Relaxed point defects in CdSnAsP (I212121)

Each is one defect in a periodic cell, named by the atoms that it adds and removes. Nearby atoms may have rearranged, and its site needn't be the most stable one. Unless it was free, the lattice is the bulk crystal's, which may come from another functional.

One interstitial Al atom (AlAs12Cd12P12Sn12, charge -3), loosely relaxed in r2SCAN+rVV10:
49
Lattice="-2.9833 -9.0593 -5.8901 2.9833 -9.0593 5.8901 -11.9332 0 0" pbc="T T T"
P -10.549 -9.195 -5.79
Cd -2.874 -7.699 -4.633
Sn -11.977 -10.729 -4.374
Sn -6.161 -10.009 -4.246
Cd -9.026 -7.826 -4.232
As -4.494 -12.057 -3.787
As -4.245 -6.037 -3.024
As -1.548 -9.218 -2.903
As -10.434 -12.122 -2.798
As -10.493 -6.205 -2.71
As -7.76 -8.877 -2.103
Cd -3.221 -10.902 -1.694
Cd -8.84 -4.483 -1.522
Sn -11.94 -13.766 -1.443
Sn -5.763 -7.347 -1.394
Sn -5.67 -13.337 -1.283
Sn -11.981 -7.834 -1.266
Cd -3.133 -4.474 -1.144
Cd -9.227 -10.802 -0.868
Al -0.676 -2.223 -0.15
P -1.707 -12.397 -0.149
P -4.363 -9.032 -0.122
P -6.969 -5.56 -0.109
P -10.375 -2.978 -0.104
P -1.502 -6.214 0.013
P -10.379 -15.017 0.111
P -7.566 -12.365 0.238
P -4.475 -2.707 0.208
P -4.661 -15.208 0.254
P -10.733 -9.239 0.462
Sn -8.524 -7.469 0.561
Cd -6.002 -10.579 1.198
Cd 0.361 -4.869 1.256
Sn -3.025 -13.776 1.496
Cd -0.382 -11.01 1.496
Sn -2.97 -7.641 1.501
Cd -5.642 -4.419 1.717
Sn -9.036 -13.637 1.802
As -7.172 -8.689 2.527
As -4.435 -12.008 2.795
As -10.216 -6.357 2.891
Sn -9.647 -9.203 3.117
As -1.519 -9.158 3.051
As -4.19 -6.022 3.16
As 1.541 -11.958 3.31
Sn -3.075 -10.609 4.542
Cd -5.898 -7.474 4.544
Cd -0.179 -7.351 4.533
P 1.529 -9.054 5.663

One interstitial Al atom (AlAs12Cd12P12Sn12, charge -2, atomic moments summing to 0.6 μB), loosely relaxed in r2SCAN+rVV10:
49
Lattice="-2.9833 -9.0593 -5.8901 2.9833 -9.0593 5.8901 -11.9332 0 0" pbc="T T T"
Sn -5.701 -10.277 -4.642
Sn -11.938 -10.551 -4.547
Cd -2.928 -7.602 -4.505
Cd -9.154 -7.721 -4.28
As -7.384 -9.163 -2.963
As -13.381 -9.121 -2.983
As -10.469 -12.005 -2.906
As -4.575 -11.932 -2.946
As -4.366 -6.092 -2.863
As -10.651 -6.193 -2.802
Cd -8.948 -4.646 -1.56
Sn -11.97 -13.601 -1.515
Sn -5.974 -7.592 -1.467
Cd -8.553 -10.885 -1.376
Cd -2.919 -10.56 -1.366
Cd -3.134 -4.337 -1.388
Sn -12.123 -7.678 -1.109
Sn -5.563 -13.792 -1.045
P -10.18 -9.203 -0.246
P -10.346 -2.936 -0.197
P -7.501 -6.169 -0.056
P -10.508 -14.959 0.034
P -1.533 -12.241 -0.017
P -4.489 -9.024 -0.022
P -7.341 -12.428 0.181
P -1.814 -5.7 0.331
P -4.466 -2.951 0.344
P -4.309 -15.496 0.358
Cd 0.122 -10.594 1.149
Sn -8.989 -7.672 1.335
Cd -5.931 -10.648 1.365
Cd 0.097 -4.238 1.377
Sn -2.919 -13.741 1.5
Sn -3.07 -7.559 1.467
Cd -6.212 -4.642 1.483
Sn -9.008 -13.64 1.587
Al -3.119 -4.343 1.738
As -1.444 -9.104 2.72
As -10.443 -5.986 2.755
As -4.395 -12.138 2.912
As -7.359 -9.004 2.856
As 1.437 -12.001 2.964
As -4.398 -5.976 3.127
Sn -8.873 -10.503 4.34
Cd -0.077 -7.472 4.253
Sn -2.863 -10.588 4.43
Cd -6.077 -7.509 4.616
P 1.629 -8.854 5.562
P -4.493 -9.113 5.809

One interstitial Al atom (AlAs12Cd12P12Sn12, atomic moments summing to 0.6 μB), loosely relaxed in r2SCAN+rVV10:
49
Lattice="-2.9833 -9.0593 -5.8901 2.9833 -9.0593 5.8901 -11.9332 0 0" pbc="T T T"
Cd -2.928 -7.58 -4.583
Sn -11.951 -10.542 -4.529
Sn -5.896 -10.429 -4.466
Cd -9.026 -7.6 -4.544
As -10.467 -12.02 -2.963
As -13.404 -9.068 -2.998
As -7.464 -9.027 -2.964
As -10.473 -6.103 -2.968
As -4.45 -6.094 -3.008
As -4.496 -12.077 -2.909
Sn -11.944 -13.564 -1.501
Sn -5.963 -7.532 -1.472
Cd -8.929 -4.576 -1.507
Cd -2.994 -4.528 -1.549
Cd -8.807 -10.666 -1.421
Cd -2.892 -10.534 -1.367
Sn -11.97 -7.572 -1.375
Sn -5.918 -13.641 -1.231
P -10.326 -9.075 -0.125
P -4.505 -9.031 -0.057
P -10.394 -2.965 -0.117
P -10.469 -14.957 -0.015
P -1.494 -12.172 -0.019
P -7.499 -6.143 -0.046
P -4.398 -15.126 0.064
P -7.437 -12.183 0.082
P -1.659 -5.963 0.145
P -4.318 -3.148 0.226
Cd 0.042 -10.541 1.237
Cd -5.934 -10.575 1.399
Sn -8.961 -7.619 1.387
Cd -6.152 -4.603 1.427
Cd 0.14 -4.472 1.352
Sn -8.96 -13.612 1.484
Sn -2.969 -13.587 1.464
Sn -3.005 -7.687 1.452
Al -2.974 -4.555 1.566
As -4.42 -12.052 2.948
As -10.462 -12.038 2.881
As -1.443 -9.117 2.887
As -7.429 -9.044 2.917
As -10.413 -6.054 2.888
As -4.447 -6.064 3.01
Sn -8.927 -10.578 4.379
Cd 0.004 -7.549 4.416
Sn -2.862 -10.625 4.517
Cd -6.072 -7.558 4.596
P -4.493 -9.135 5.809
P 1.549 -9.079 5.777

One interstitial S atom (As12Cd12P12SSn12, charge -2), relaxed in r2SCAN+rVV10:
49
Lattice="-2.9833 -9.0593 -5.8901 2.9833 -9.0593 5.8901 -11.9332 0 0" pbc="T T T"
Sn -5.859 -10.64 -4.535
Sn -11.804 -10.523 -4.466
Cd -2.926 -7.519 -4.502
Cd -8.917 -7.522 -4.42
As -13.405 -9.116 -2.968
As -7.427 -9.119 -2.971
As -10.398 -12.076 -2.909
As -4.495 -6.072 -2.94
As -10.49 -6.008 -2.936
As -4.436 -12.04 -2.742
Sn -11.94 -13.576 -1.462
Sn -11.947 -7.598 -1.468
Sn -5.999 -7.588 -1.457
Cd -3.064 -4.51 -1.451
Sn -5.933 -13.584 -1.395
Cd -8.89 -10.58 -1.359
Cd -8.93 -4.543 -1.373
Cd -2.974 -10.508 -1.264
P -10.441 -15.03 -0.056
P -10.389 -8.976 -0.055
P -7.458 -18.023 -0.003
P -1.489 -18.011 -0.002
P -4.472 -15.031 0.047
P -7.459 -12.194 -0.004
P -1.491 -12.163 -0.002
P -4.524 -8.981 0.047
P -1.493 -6.252 -0.004
P -7.456 -6.131 -0.002
S -1.492 -3.172 -0.003
P -10.254 -2.89 0.023
P -4.666 -2.885 -0.021
Cd 0 -10.508 1.253
Sn -8.983 -13.583 1.39
Cd -6.022 -10.585 1.351
Cd -5.985 -4.544 1.372
Cd 0.071 -4.521 1.448
Sn -2.976 -13.577 1.457
Sn -8.913 -7.589 1.452
Sn -2.966 -7.603 1.461
As -10.48 -12.04 2.738
As -4.516 -12.077 2.907
As -10.417 -6.073 2.934
As -4.422 -6.012 2.93
As -7.486 -9.124 2.963
As -1.505 -9.119 2.961
Cd -5.999 -7.523 4.41
Sn -9.053 -10.642 4.532
Sn -3.11 -10.521 4.46
Cd -0.052 -7.522 4.495

One interstitial S atom (As12Cd12P12SSn12), relaxed in r2SCAN+rVV10:
49
Lattice="-2.9833 -9.0593 -5.8901 2.9833 -9.0593 5.8901 -11.9332 0 0" pbc="T T T"
Sn -5.968 -10.579 -4.48
Sn -11.855 -10.53 -4.507
Cd -8.864 -7.611 -4.519
Cd -2.855 -7.919 -4.271
As -10.38 -12.091 -3.043
As -4.451 -12.104 -3.035
As -4.448 -6.13 -3.025
As -7.459 -9.145 -2.904
As -10.162 -6.12 -2.757
As -13.269 -9.317 -2.706
Sn -12.337 -13.218 -1.802
Sn -5.918 -13.58 -1.469
Sn -6.018 -7.49 -1.479
Cd -2.986 -4.563 -1.494
Cd -3.362 -10.442 -1.357
Sn -11.844 -7.575 -1.427
Cd -8.993 -10.638 -1.313
Cd -8.864 -4.422 -1.247
P -1.761 -11.909 -0.083
P -1.507 -6.139 -0.106
P -4.422 -2.954 -0.085
P -4.462 -15.018 0.004
P -7.431 -12.207 0.001
P -7.432 -6.077 0.035
P -10.442 -2.879 -0.004
P -1.455 -0.07 0.007
P -10.402 -9.002 0.06
P -4.611 -8.858 0.088
S -11.605 -14.095 0.306
P -10.027 -15.468 0.438
Cd -0.021 -4.552 1.216
Cd 0 -10.647 1.306
Cd -5.856 -4.541 1.308
Sn -2.928 -13.587 1.403
Cd -5.972 -10.619 1.382
Sn -2.913 -7.554 1.438
Sn -8.899 -7.537 1.451
Sn -8.651 -13.74 1.604
As -10.365 -12.168 2.842
As 1.395 -6.062 2.823
As -4.434 -12.097 2.937
As -7.453 -9.081 2.941
As -1.395 -9.061 2.933
As -4.403 -6.02 2.906
Sn -8.988 -10.588 4.392
Sn -2.933 -10.562 4.387
Cd -5.887 -7.571 4.386
Cd 0.039 -7.518 4.566
P -4.408 -9.104 5.826

One interstitial S atom (As12Cd12P12SSn12, charge -1, atomic moments summing to 0.5 μB), relaxed in r2SCAN+rVV10:
49
Lattice="-2.9833 -9.0593 -5.8901 2.9833 -9.0593 5.8901 -11.9332 0 0" pbc="T T T"
Sn -11.779 -10.555 -4.496
Sn -5.93 -10.596 -4.486
Cd -8.841 -7.605 -4.531
Cd -2.816 -7.878 -4.315
As -10.328 -12.167 -3.089
As -4.42 -12.123 -3.021
As -4.443 -6.129 -3.045
As -7.434 -9.155 -2.925
As -10.198 -6.134 -2.783
As -13.281 -9.338 -2.745
Sn -12.543 -12.999 -1.909
Sn -5.905 -13.585 -1.462
Sn -6.009 -7.497 -1.497
Cd -2.968 -4.58 -1.516
Cd -8.983 -10.696 -1.394
Sn -11.861 -7.615 -1.447
Cd -3.336 -10.47 -1.31
Cd -8.952 -4.483 -1.171
P -1.501 -6.156 -0.113
P -4.389 -2.94 -0.128
P -4.434 -14.989 0.032
P -7.421 -12.208 -0.003
P -10.383 -9.062 -0.006
P -7.434 -6.118 0.035
P -1.438 -0.071 0.003
P -1.813 -11.832 0.144
P -4.616 -8.857 0.087
P -10.459 -2.887 0.074
S -11.665 -13.951 0.193
P -10.125 -15.365 0.333
Cd -5.81 -4.552 1.238
Cd 0.015 -4.65 1.277
Cd -5.943 -10.646 1.387
Cd 0.037 -10.593 1.383
Sn -8.903 -7.614 1.432
Sn -2.912 -7.558 1.437
Sn -2.971 -13.537 1.502
Sn -8.683 -13.743 1.569
As -10.453 -6.135 2.843
As -10.34 -12.163 2.863
As -7.427 -9.12 2.938
As -4.392 -6.011 2.894
As -4.52 -12.116 3.048
As -1.408 -9.025 2.977
Sn -8.952 -10.606 4.422
Sn -2.952 -10.552 4.39
Cd -5.92 -7.536 4.372
Cd 0.06 -7.493 4.58
P -4.417 -9.065 5.814

One interstitial N atom (As12Cd12NP12Sn12, charge -3), loosely relaxed in r2SCAN+rVV10:
49
Lattice="-2.9833 -9.0593 -5.8901 2.9833 -9.0593 5.8901 -11.9332 0 0" pbc="T T T"
Cd -8.981 -7.515 -4.718
Cd -2.988 -7.649 -4.457
Sn -11.935 -10.541 -4.432
Sn -5.876 -10.521 -4.434
As -7.447 -8.956 -3.049
As -10.421 -6.089 -3.027
As -4.536 -6.032 -3.044
As -10.482 -12.063 -2.901
As -13.29 -8.967 -2.894
As -4.275 -11.823 -2.83
Sn -5.96 -13.582 -1.886
Cd -8.926 -4.505 -1.575
Cd -2.994 -4.501 -1.59
Sn -5.973 -7.506 -1.464
Sn -11.944 -13.611 -1.425
Cd -8.876 -10.516 -1.443
Cd -2.798 -10.403 -1.261
Sn -12.081 -7.24 -1.242
P -4.519 -14.981 -0.22
P -7.406 -12.202 -0.21
P -10.416 -8.938 -0.143
P -7.522 -6.094 -0.05
P -10.375 -2.935 -0.075
P -1.455 -12.168 0.039
P -4.497 -8.955 -0.011
P -7.442 -0.193 -0.049
P -10.508 -15.02 0.091
P -1.975 -5.549 0.576
P -4.027 -3.586 0.614
Cd -5.986 -10.647 1.231
Sn -3.092 -13.593 1.342
Cd 0.049 -10.456 1.307
Sn -8.836 -13.593 1.351
Sn -8.959 -7.602 1.392
N -3.036 -4.605 1.529
Cd 0.129 -4.377 1.453
Sn -3.09 -7.601 1.591
Cd -6.137 -4.714 1.571
As -10.389 -12.066 2.823
As -4.427 -11.993 2.873
As -7.438 -9.114 2.88
As -10.413 -6.06 2.913
As -1.567 -9.182 2.953
As -4.702 -6.29 3.175
Sn -8.946 -10.592 4.399
Cd -0.056 -7.594 4.398
Sn -2.774 -10.861 4.67
Cd -6.161 -7.73 4.746
P 1.516 -9.09 5.796

One interstitial N atom (As12Cd12NP12Sn12, charge -2, atomic moments summing to 0.6 μB), loosely relaxed in r2SCAN+rVV10:
49
Lattice="-2.9833 -9.0593 -5.8901 2.9833 -9.0593 5.8901 -11.9332 0 0" pbc="T T T"
Cd -9.004 -7.537 -4.709
Sn -11.927 -10.569 -4.467
Cd -2.998 -7.685 -4.503
Sn -5.872 -10.495 -4.326
As -4.532 -6.087 -3.054
As -10.441 -12.081 -2.951
As -7.483 -8.952 -3.007
As -10.455 -6.121 -3.03
As -13.319 -9.025 -2.937
As -4.288 -11.828 -2.752
Sn -5.941 -13.559 -1.73
Cd -2.946 -4.566 -1.676
Cd -8.944 -4.543 -1.595
Sn -11.936 -13.606 -1.469
Cd -8.901 -10.538 -1.424
Sn -5.981 -7.506 -1.442
Sn -12.114 -7.307 -1.287
Cd -2.797 -10.379 -1.204
P -4.498 -15.003 -0.157
P -10.419 -8.931 -0.152
P -7.422 -12.176 -0.147
P -10.389 -2.97 -0.092
P -7.453 -0.189 -0.077
P -1.438 -12.174 0.023
P -4.483 -8.915 0.031
P -7.508 -6.071 -0.042
P -10.53 -15.026 0.063
P -2.004 -5.554 0.528
P -3.943 -3.485 0.498
Cd -5.981 -10.62 1.275
Cd 0.051 -10.457 1.281
Sn -8.863 -13.617 1.353
Sn -3.052 -13.595 1.359
Sn -8.976 -7.58 1.381
Cd -6.044 -4.705 1.52
N -2.95 -4.485 1.478
Cd 0.106 -4.336 1.493
Sn -3.095 -7.577 1.654
As -10.393 -12.057 2.792
As -4.435 -12.021 2.87
As -1.549 -9.18 2.947
As -7.467 -9.092 2.882
As -10.448 -6.063 2.911
As -4.666 -6.214 3.205
Sn -8.954 -10.611 4.393
Cd -0.063 -7.603 4.423
Sn -2.806 -10.849 4.635
Cd -6.163 -7.714 4.719
P 1.472 -9.149 5.8

One interstitial N atom (As32Cd32NP32Sn32, charge -1), loosely relaxed in r2SCAN+rVV10:
129
Lattice="-11.9332 0 11.7803 11.9332 0 11.7803 0 12.0791 11.7803" pbc="T T T"
As 1.429 0.018 2.93
Sn -2.983 1.468 4.386
Sn 2.96 1.486 4.419
Cd -0.039 4.483 4.488
P -1.523 0.048 5.88
P 4.465 0.077 5.884
P 1.463 2.918 5.876
Sn -0.027 1.486 7.331
Sn 5.957 1.482 7.367
As -4.475 0.005 8.847
As -1.507 3.021 8.827
As 4.451 3.005 8.848
As 1.494 6.026 8.85
Cd -8.885 1.525 10.342
Sn -0.02 4.529 10.343
Sn -5.917 4.578 10.313
Cd -2.974 1.511 10.41
Cd 2.954 1.508 10.413
Sn 5.92 4.526 10.368
Cd -2.913 7.62 10.383
Cd 8.936 1.431 10.511
Cd 2.883 7.578 10.47
P 10.68 0.188 11.849
P -4.465 3.109 11.775
P 1.48 3.1 11.797
P 7.442 3.097 11.789
P -1.513 5.971 11.792
P 4.422 5.982 11.795
P 1.41 9.202 11.783
Cd -5.964 1.514 13.12
Cd 5.945 1.509 13.126
Cd -0.105 7.653 13.142
Cd -0.004 1.506 13.158
Sn -8.844 4.626 13.242
Sn 2.941 10.579 13.241
N -1.54 11.453 13.208
Sn -2.996 4.537 13.26
Sn 2.944 4.554 13.267
Sn -3.192 10.419 13.593
As -4.478 0.018 14.725
As 1.497 0.004 14.739
As -7.448 3 14.726
As -1.479 3.029 14.738
As 4.482 3.046 14.723
As 10.471 2.971 14.667
As 1.438 6.111 14.703
As 7.455 6.051 14.709
As 4.478 9.08 14.717
As -4.537 5.986 14.777
As 7.24 0.001 14.876
As -1.631 8.858 14.921
Sn -2.976 1.515 16.236
Sn 3.002 1.525 16.221
Sn -8.948 7.521 16.223
Sn 2.98 7.565 16.21
Sn 8.952 7.558 16.212
Cd -0.104 10.559 16.192
Cd -6.006 4.465 16.349
Cd 5.989 4.539 16.298
Cd 0.002 4.576 16.285
Cd 5.965 10.584 16.291
Sn -3.049 7.364 16.4
Cd -6.044 10.493 16.445
P 1.506 2.986 17.642
P 7.5 2.953 17.639
P 10.459 6.115 17.639
P 1.451 9.007 17.617
P -1.473 0.093 17.687
P 4.463 0.115 17.719
P -4.474 2.924 17.714
P -7.483 6.081 17.703
P 4.495 6.14 17.653
P 7.469 9.008 17.662
P -1.489 6.006 17.814
P -4.514 8.91 17.764
Cd -8.99 4.488 19.042
Cd 8.96 4.545 19.013
Cd 2.995 4.557 19.014
Cd 2.95 10.563 18.994
Sn 0.049 1.538 19.108
Sn 6.003 1.546 19.111
Sn -11.93 7.535 19.124
Sn 0.009 7.571 19.12
Sn 5.981 7.572 19.117
Cd -3.018 10.561 19.055
Cd -2.977 4.419 19.169
Sn -6.015 7.498 19.201
As 1.616 0.027 20.508
As 4.517 3.077 20.589
As 1.523 6.075 20.601
As 7.52 6.093 20.606
As -1.502 9.06 20.624
As 4.466 9.085 20.59
As 10.52 9.11 20.609
As 1.49 12.072 20.609
As 7.483 12.077 20.632
As -1.46 2.934 20.703
As -4.483 6.003 20.666
As -7.507 9.031 20.667
Sn 0.018 4.567 22.083
Sn -5.989 10.573 22.114
Sn 0.003 10.566 22.118
Sn 5.966 10.573 22.112
Cd -2.986 7.546 22.194
Cd 3.01 7.571 22.185
P 1.694 3.271 23.453
P 7.505 9.174 23.541
P -1.49 5.962 23.564
P 4.565 6.047 23.555
P -4.476 9.146 23.559
P 1.503 9.134 23.573
P -7.477 12.003 23.567
P -1.491 12.002 23.57
P 4.455 11.996 23.558
Cd 0.293 1.747 24.848
Cd 0.01 7.54 24.928
Cd -5.98 7.557 24.909
Cd 6.064 7.596 24.929
Sn -2.977 4.518 25.018
Sn -2.984 10.571 25.025
Sn 2.997 10.558 25.042
As 1.487 6.022 26.512
As 4.501 9.031 26.525
As -1.469 9.066 26.507
Cd 0.007 10.578 28.094
P 1.494 8.961 29.438
Cd 3.02 10.516 30.775
Cd -2.954 10.563 30.835
Sn 0.038 10.754 33.838

One interstitial N atom (As32Cd32NP32Sn32, charge +1), loosely relaxed in r2SCAN+rVV10:
129
Lattice="-11.9332 0 11.7803 11.9332 0 11.7803 0 12.0791 11.7803" pbc="T T T"
Cd -0.243 1.14 1.487
Sn -2.972 1.498 4.414
Cd 0.058 4.518 4.464
P -1.482 0.083 5.884
P 4.472 0.071 5.88
P 1.5 2.952 5.888
Sn 0.012 1.512 7.345
Sn 5.961 1.495 7.343
As 1.515 0.001 8.827
As -1.491 3.021 8.831
As 4.464 3.016 8.823
As 1.512 6.034 8.837
As -4.459 0.014 8.852
Sn -5.887 4.538 10.321
Sn 0.01 4.525 10.327
Sn 5.954 4.538 10.307
Sn -0.01 10.529 10.328
Cd -8.73 1.367 10.373
Cd -2.96 1.513 10.417
Cd 2.99 1.51 10.406
Cd 8.898 1.515 10.365
Cd -2.966 7.533 10.387
Cd 2.987 7.543 10.413
P -4.439 3.098 11.796
P 1.504 3.092 11.778
P 7.441 3.094 11.759
P -1.489 5.961 11.778
P 4.472 5.961 11.78
P 1.496 9.124 11.789
Cd 0.013 1.509 13.134
Cd 5.963 1.497 13.123
Cd 0.001 7.532 13.144
Cd -5.901 1.518 13.185
Sn 2.989 4.523 13.238
Sn -2.961 4.536 13.26
Sn 2.986 10.531 13.261
Sn -8.606 4.585 13.366
As 1.487 0.001 14.723
As -1.458 3.016 14.733
As 4.496 3.01 14.718
As 10.477 3.02 14.666
As 1.488 6.034 14.724
As 7.453 6.023 14.728
As -4.466 6.054 14.745
As 4.505 9.038 14.737
As -1.47 9.067 14.718
As 1.528 12.059 14.762
As -7.249 3.022 14.88
Sn -8.919 1.548 16.218
Sn -2.955 1.499 16.221
Sn 2.984 1.516 16.211
Sn 2.99 7.533 16.217
Sn -8.938 7.557 16.21
Sn -2.971 7.578 16.224
Cd 0.003 4.541 16.303
Cd 5.966 4.518 16.298
Cd -5.973 10.593 16.324
Cd 0.005 10.564 16.315
Cd 5.975 10.57 16.304
Cd -5.862 4.598 16.432
P 10.482 6.09 17.614
P -1.461 0.056 17.669
P 4.466 0.092 17.689
P -4.443 2.906 17.698
P 7.465 2.936 17.657
P 1.491 2.952 17.668
P -7.453 6.146 17.694
P -1.481 6.135 17.666
P 4.482 6.1 17.673
P -4.477 9.005 17.679
P 1.501 8.98 17.661
P 7.467 8.971 17.657
Cd -8.94 4.535 19.029
Cd 2.962 4.545 19.029
Cd 8.995 4.513 18.986
Cd -3.026 4.59 18.985
Cd -2.982 10.592 19.032
Cd 2.985 10.568 19.021
Sn -0.028 1.547 19.114
Sn 5.968 1.515 19.138
Sn -11.921 7.517 19.107
Sn 5.977 7.539 19.117
Sn -5.982 7.595 19.144
Sn 0.004 7.572 19.121
As -1.604 3.028 20.543
As 4.474 3.069 20.632
As 7.512 6.025 20.565
As -4.482 6.064 20.608
As 1.488 6.051 20.618
As 4.457 9.039 20.596
As 10.447 9.041 20.581
As -7.479 9.094 20.647
As -1.497 9.079 20.609
As 7.449 12.043 20.594
As 1.467 0.052 20.661
Sn -0.145 4.592 22.001
Sn 5.952 10.545 22.095
Sn -5.932 10.559 22.129
Sn 0.009 10.58 22.101
Cd -3 7.581 22.165
Cd 2.972 7.561 22.188
P 1.044 2.733 23.374
P 4.548 6.005 23.502
P 7.432 9.082 23.528
P 10.287 11.88 23.476
P 4.474 11.993 23.547
P -1.537 6.003 23.552
P -4.455 9.126 23.581
P 1.503 9.148 23.557
P -1.482 12.002 23.562
P -7.387 11.964 23.658
N 2.372 3.043 24.143
Cd -5.959 7.533 24.918
Cd 0.038 7.528 24.892
Cd 5.979 7.558 24.95
Sn -3.007 4.527 24.982
Sn -2.943 10.55 25.026
Sn 8.876 10.49 25.019
Sn 2.993 10.573 25.02
As 1.558 6.002 26.444
As -1.438 9.025 26.496
As 4.5 9.073 26.514
As -4.441 12.05 26.52
As 7.438 12.075 26.497
Sn -2.967 7.541 27.98
Cd 0.02 10.555 28.069
P 1.5 8.983 29.46
Cd -2.977 10.561 30.795
Cd 2.974 10.595 30.834

One interstitial N atom (As32Cd32NP32Sn32, atomic moments summing to 0.6 μB), loosely relaxed in r2SCAN+rVV10:
129
Lattice="-11.9332 0 11.7803 11.9332 0 11.7803 0 12.0791 11.7803" pbc="T T T"
As 1.455 0.008 2.923
Sn -3.016 1.464 4.415
Sn 2.963 1.507 4.434
Cd -0.036 4.501 4.525
P -1.508 0.067 5.892
P 4.464 0.075 5.89
P 1.472 2.933 5.897
Sn -0.011 7.518 7.349
Sn -0.017 1.499 7.352
Sn 5.955 1.495 7.366
As -4.472 0 8.843
As -1.516 3.017 8.839
As 4.454 3 8.861
As 1.491 6.02 8.853
Sn -0.018 4.518 10.343
Sn -5.956 4.555 10.329
Cd -8.915 1.504 10.362
Cd -2.991 1.508 10.416
Cd 2.962 1.5 10.432
Sn 5.935 4.508 10.376
Cd 2.953 7.539 10.437
Cd -2.962 7.552 10.408
P 10.658 0.3 11.599
P -4.484 3.099 11.781
P 1.475 3.09 11.802
P 7.441 3.079 11.827
P -1.514 5.954 11.795
P 4.447 5.961 11.807
P 1.461 9.146 11.771
Cd -5.975 1.511 13.135
Cd -0.038 7.573 13.13
Cd -0.014 1.502 13.161
Cd 5.97 1.462 13.17
Sn -3.008 4.527 13.255
Sn 2.954 4.532 13.264
Sn -3.293 10.452 13.541
As -4.497 0.007 14.731
As -7.459 3.013 14.723
As -1.498 3.02 14.737
As 4.482 3.023 14.725
As 10.433 2.996 14.724
As 7.44 6.045 14.725
As 1.451 6.068 14.728
As 4.475 9.069 14.718
As -4.514 6.02 14.76
As -1.548 9.003 14.78
Sn -2.996 1.511 16.23
Sn 2.984 1.52 16.225
Sn -8.974 7.523 16.24
Sn 2.977 7.56 16.213
Sn 8.941 7.551 16.219
Cd -6.002 4.507 16.323
Cd -0.019 4.546 16.296
Cd 5.965 4.528 16.303
Sn -3.009 7.497 16.279
Cd -0.047 10.577 16.268
Cd 5.952 10.572 16.296
Cd -6.122 10.481 16.51
P 1.468 9.003 17.641
P -1.508 0.087 17.693
P -4.496 2.931 17.688
P 7.462 2.941 17.661
P 1.491 2.972 17.652
P -7.477 6.093 17.701
P -1.491 6.101 17.712
P 4.48 6.132 17.664
P 10.43 6.104 17.664
P -4.497 8.935 17.741
P 7.447 8.991 17.665
P 4.408 0.114 17.761
Cd -3.033 4.548 19.024
Cd 2.982 4.546 19.019
Cd 8.939 4.524 19.027
Cd -2.994 10.567 19.041
Cd 2.957 10.572 19.018
Sn 0.028 1.516 19.101
Sn 5.975 1.531 19.14
Cd -8.968 4.503 19.052
Sn 0.003 7.574 19.128
Sn 5.967 7.56 19.129
Sn -5.992 7.509 19.184
As -1.438 3.099 20.54
As 1.533 0.011 20.574
As 4.479 3.06 20.608
As 1.527 6.082 20.603
As 7.479 6.055 20.611
As -7.487 9.044 20.647
As 10.444 9.049 20.602
As -1.507 9.062 20.628
As 4.465 9.087 20.601
As 1.49 12.073 20.625
As 7.474 12.072 20.64
As -4.485 6.011 20.672
Cd -3.038 1.702 22.038
Sn 0.021 4.586 22.094
Sn -5.976 10.572 22.112
Sn -0.009 10.569 22.126
Sn 5.95 10.574 22.131
Cd -2.988 7.555 22.201
Cd 2.994 7.586 22.19
P 1.623 3.212 23.477
P 7.448 9.118 23.55
P -1.497 5.969 23.569
P 4.503 6.012 23.555
P -4.479 9.143 23.567
P 1.488 9.135 23.58
P -7.472 12.005 23.561
P -1.505 12.005 23.574
P 4.45 11.993 23.583
N 9.791 11.958 24.643
Cd 0.204 1.741 24.944
Cd -5.974 7.554 24.919
Cd -0.006 7.551 24.939
Cd 5.976 7.555 24.945
Sn -2.981 4.529 25.03
Sn 3.032 4.596 25.025
Sn -8.971 10.568 25.005
Sn -2.993 10.572 25.03
Sn 2.969 10.56 25.055
As 1.461 6.023 26.523
As 4.469 9.035 26.542
As -1.486 9.066 26.517
As 1.468 12.078 26.536
As 7.199 12.042 26.735
Cd -0.025 10.577 28.109
P 1.465 8.967 29.455
Cd 2.96 10.525 30.825
Cd -2.99 10.555 30.824
Sn 0.011 10.602 33.833

One interstitial C atom (As12CCd12P12Sn12, charge +4), loosely relaxed in r2SCAN+rVV10:
49
Lattice="-2.9833 -9.0593 -5.8901 2.9833 -9.0593 5.8901 -11.9332 0 0" pbc="T T T"
Cd -2.939 -7.387 -4.568
Sn -11.97 -10.552 -4.494
Sn -5.78 -10.299 -4.5
Cd -8.906 -7.606 -4.441
As -4.862 -12.412 -3.124
As -1.564 -9.049 -3.059
As -10.426 -11.973 -2.965
As -10.474 -6.114 -2.975
As -7.413 -9.105 -2.911
As -4.382 -5.982 -2.889
Sn -11.928 -13.566 -1.551
Sn -11.889 -7.702 -1.516
Sn -5.907 -7.543 -1.512
Cd -9.101 -4.608 -1.351
Cd -8.816 -10.665 -1.338
Cd -2.834 -10.465 -1.3
Cd -2.809 -4.633 -1.31
Sn -5.924 -13.735 -1.047
P -1.522 -12.197 -0.08
P -10.407 -9.119 -0.052
P -7.553 -6.237 -0.142
P -7.47 -18.106 -0.006
P -10.418 -14.875 -0.029
P -4.454 -8.983 -0.033
P -1.325 -6.219 -0.027
P -10.467 -2.921 -0.037
P -4.333 -15.157 0.165
P -7.438 -12.179 0.152
P -4.124 -3.264 0.534
Cd -0.035 -10.624 1.278
Cd -5.898 -10.539 1.349
Cd -6.419 -4.586 1.278
Cd 0.095 -4.568 1.303
Sn -8.998 -7.616 1.392
Sn -2.877 -7.581 1.356
Sn -2.893 -13.587 1.494
Sn -8.996 -13.563 1.571
C -3.424 -4.102 1.913
As -4.232 -5.671 2.714
As -4.569 -12.209 2.936
As -1.461 -9.104 2.938
As -7.405 -9.032 2.86
As -10.433 -6.053 2.892
As 1.403 -12.012 3
Sn -3.33 -10.387 4.153
Sn -8.907 -10.527 4.372
Cd 0.01 -7.533 4.458
Cd -6.206 -7.595 4.644
P 1.637 -8.98 5.788
